Relaxed structures from a DFT study of these cases:
- butylphosphonic acid adsorbed on amorphous WO3 with 4.1 OH per nm² (a model of tungsten's native oxide)
- the reaction BuPO3H2 → PC4H11O3(H)* (in which the surface's O-H bond parts, with what it took from the surface in brackets; BuPO3H2 = butylphosphonic acid) on amorphous WO3 with 4.1 OH per nm² (a model of tungsten's native oxide)
- the reaction BuPO3H2 → O2P(OH)Bu* + H* (by O-H scission; BuPO3H2 = butylphosphonic acid) on amorphous WO3 with 4.1 OH per nm² (a model of tungsten's native oxide)
- the reaction OH* + BuPO3H2 → O2P(OH)Bu* + H2O (BuPO3H2 = butylphosphonic acid) on amorphous WO3 with 4.1 OH per nm² (a model of tungsten's native oxide)

They can include metastable forms and reference structures, such as a clean host or a free molecule. Learned potentials proposed many of the starting structures, and made any amorphous part.

A slab (C4H15O77PW24), relaxed in r2SCAN+rVV10 with the first 41 atoms held:
121
Lattice="13 0 0 -6.5 11.2583 0 0 0 35" pbc="T T F"
O 9.265 6.312 6
O 4.03 7.802 6.834
O 5.083 1.396 6.901
O 6.802 7.093 6.996
W 8.525 6.497 7.505
O 9.619 2.319 7.848
W 5.19 7.299 7.954
O -4.59 11.031 8.09
O 8.461 4.839 8.161
O -3.351 7.589 8.39
W 5.209 1.922 8.495
O -0.436 8.037 8.541
O 4.078 3.421 8.591
O 6.772 2.964 8.651
O 0 2.267 8.779
O 4.562 5.848 8.786
O 1.914 5.646 9.039
W 8.707 3.062 9.056
O 5.324 8.605 9.173
O 6.236 0.538 9.312
O -2.498 9.727 9.434
O 3.776 1.086 9.534
O 7.17 6.813 9.628
W -1.751 8.041 9.59
W 3.143 4.679 9.686
W -3.952 10.958 9.659
O -5.116 9.355 10.006
O -2.032 6.262 10.066
O 8.383 1.628 10.191
O 9.856 3.882 10.182
O 2.038 3.284 10.321
W 0.402 2.379 10.408
O 1.269 0.734 10.642
W 6.707 8.163 10.662
O -0.513 4.042 10.75
W 7.045 0.512 11.014
O 11.819 1.503 11.228
O 2.555 7.682 11.188
O 1.342 10.29 11.179
O 3.686 5.254 11.291
O -0.996 8.367 11.286
O 5.706 9.829 11.324
W -1.941 4.927 11.463
O 5.267 7.294 11.635
O 5.388 0.197 11.756
O -3.489 10.409 11.777
O 9.225 5.748 11.992
O 7.736 7.892 12.197
W 5.137 11.234 12.221
O -1.014 6.106 12.449
W 3.577 7.024 12.361
O 7.221 1.734 12.508
O 3.248 1.698 12.636
O 3.484 10.952 12.69
O 10.589 3.755 12.78
O 0.631 2.822 12.904
W 3.881 0.154 12.957
W -0.73 8.155 13.175
W 8.748 6.792 13.353
O -2.722 7.706 13.394
O 0.999 8.635 13.357
O 2.348 5.983 13.457
O 3.579 8.421 13.582
O -1.368 9.706 13.651
O 6.109 11.24 13.688
O 4.625 5.796 14.05
O 7.22 5.893 14.01
O 5.306 0.938 14.238
W 6.822 1.875 14.327
O 1.434 11.228 14.306
W 2.39 9.748 14.421
O 8.644 2.854 14.484
O 6.129 3.462 14.458
O -3.721 10.93 14.521
W 0.71 3.244 14.582
O 9.665 5.472 14.589
O 10.933 1.789 14.756
O 2.587 3.482 14.774
W 10.168 3.718 14.775
O -0.923 4.082 14.802
O -0.607 7.169 14.839
O 8.227 8.206 14.853
H -1.424 6.691 15.049
W 3.075 5.309 15.091
O 3.967 10.452 15.295
H 0.466 5.799 15.41
O 1.093 5.051 15.549
W 6.073 5.571 15.457
O 0.398 1.781 15.551
W -4.649 9.808 15.617
W 11.747 0.471 15.69
O 1.782 9.029 15.858
O 5.932 7.13 16.111
O 6.718 10.472 16.115
O 7.11 1.507 16.21
O 4.453 4.723 16.187
O 2.869 6.772 16.159
H 2.279 7.575 16.178
O 10.164 3.7 16.604
O 7.189 4.807 16.665
O -3.728 9.622 17.032
H 4.746 1.521 17.094
H 9.463 3.363 17.248
H 7.533 4.035 17.227
O 11.276 0.865 17.292
H 2.302 1.598 17.28
P 7.606 1.539 17.678
H 9.609 0.647 17.79
O 8.66 0.407 17.902
O 8.17 2.903 18.006
C 4.902 1.765 18.149
H 5.018 2.853 18.199
C 2.4 1.918 18.32
H 2.422 3.012 18.326
H -0.416 11.242 18.544
C 6.179 1.071 18.636
H 3.604 0.246 18.935
C 3.667 1.339 18.934
H 1.504 1.596 18.853
H 6.393 1.295 19.684
H 3.762 1.653 19.978

A slab (C4H17O78PW24), relaxed in r2SCAN+rVV10 with the first 41 atoms held:
124
Lattice="13 0 0 -6.5 11.2583 0 0 0 35" pbc="T T F"
O 9.265 6.312 6
O 4.03 7.802 6.834
O 5.083 1.396 6.901
O 6.802 7.093 6.996
W 8.525 6.497 7.505
O 9.619 2.319 7.848
W 5.19 7.299 7.954
O -4.59 11.031 8.09
O 8.461 4.839 8.161
O -3.351 7.589 8.39
W 5.209 1.922 8.495
O -0.436 8.037 8.541
O 4.078 3.421 8.591
O 6.772 2.964 8.651
O 0 2.267 8.779
O 4.562 5.848 8.786
O 1.914 5.646 9.039
W 8.707 3.062 9.056
O 5.324 8.605 9.173
O 6.236 0.538 9.312
O -2.498 9.727 9.434
O 3.776 1.086 9.534
O 7.17 6.813 9.628
W -1.751 8.041 9.59
W 3.143 4.679 9.686
W -3.952 10.958 9.659
O -5.116 9.355 10.006
O -2.032 6.262 10.066
O 8.383 1.628 10.191
O 9.856 3.882 10.182
O 2.038 3.284 10.321
W 0.402 2.379 10.408
O 1.269 0.734 10.642
W 6.707 8.163 10.662
O -0.513 4.042 10.75
W 7.045 0.512 11.014
O 11.819 1.503 11.228
O 2.555 7.682 11.188
O 1.342 10.29 11.179
O 3.686 5.254 11.291
O -0.996 8.367 11.286
O 5.675 9.83 11.322
W -1.926 4.955 11.433
O 5.284 7.284 11.63
O 5.378 0.151 11.756
O -3.507 10.38 11.794
O 9.234 5.731 12.016
O 7.753 7.893 12.199
W 5.104 11.236 12.218
O -1.005 6.095 12.442
W 3.588 7.049 12.365
O 7.237 1.648 12.528
O 3.254 1.662 12.649
O 10.592 3.72 12.75
O 3.445 10.975 12.722
O 0.649 2.819 12.852
W 3.894 0.118 12.958
W -0.695 8.162 13.239
O 1.045 8.835 13.254
W 8.747 6.801 13.355
O -2.711 7.667 13.418
O 2.367 6.027 13.474
O 3.617 8.461 13.552
O 6.103 11.235 13.661
O -1.399 9.676 13.757
O 7.222 5.909 14.042
O 4.639 5.847 14.101
O 5.296 0.915 14.253
W 6.782 1.896 14.347
O 8.615 2.843 14.367
O 6.073 3.488 14.376
W 2.346 9.777 14.354
O 7.937 0.042 14.502
W 0.711 3.243 14.535
W 10.152 3.683 14.628
O 9.629 5.4 14.596
O -3.727 10.913 14.557
O 10.916 1.769 14.687
O 2.591 3.498 14.753
O -0.92 4.055 14.756
O -0.425 7.239 14.75
O 8.209 8.227 14.86
W 3.074 5.314 15.101
H 0.45 5.809 15.274
O 3.965 10.453 15.32
O 0.411 1.776 15.497
O 1.071 5.067 15.487
W 6.085 5.496 15.472
W -4.668 9.812 15.639
W 11.721 0.474 15.664
H -1.421 7.189 15.734
O 1.832 8.95 15.779
H 2.321 7.569 16.125
O 6.695 10.465 16.091
O 4.441 4.689 16.187
O 2.85 6.722 16.248
O 7.049 1.855 16.254
O 6.081 6.98 16.292
O -2.205 7.213 16.429
H 7.271 3.56 16.632
O 10.172 3.576 16.572
O 7.187 4.541 16.615
H 7.495 1.119 16.689
H 10.501 2.754 16.989
O -3.811 9.62 17.119
O 11.304 1.022 17.236
H -0.167 9.169 17.209
H 1.757 10.846 17.416
H -2.443 4.736 17.552
H 0.374 6.846 17.943
P -1.974 6.887 17.909
O -2.053 5.381 18.23
H -3.436 8.415 18.209
C -0.14 8.936 18.278
C -0.38 7.437 18.476
H 1.986 8.684 18.497
C 1.579 10.791 18.495
O -3.101 7.616 18.696
H 7.286 0.233 18.771
H -0.944 9.51 18.75
C 1.206 9.361 18.86
H 2.499 11.108 18.987
H -0.309 7.156 19.533
H 1.178 9.248 19.949
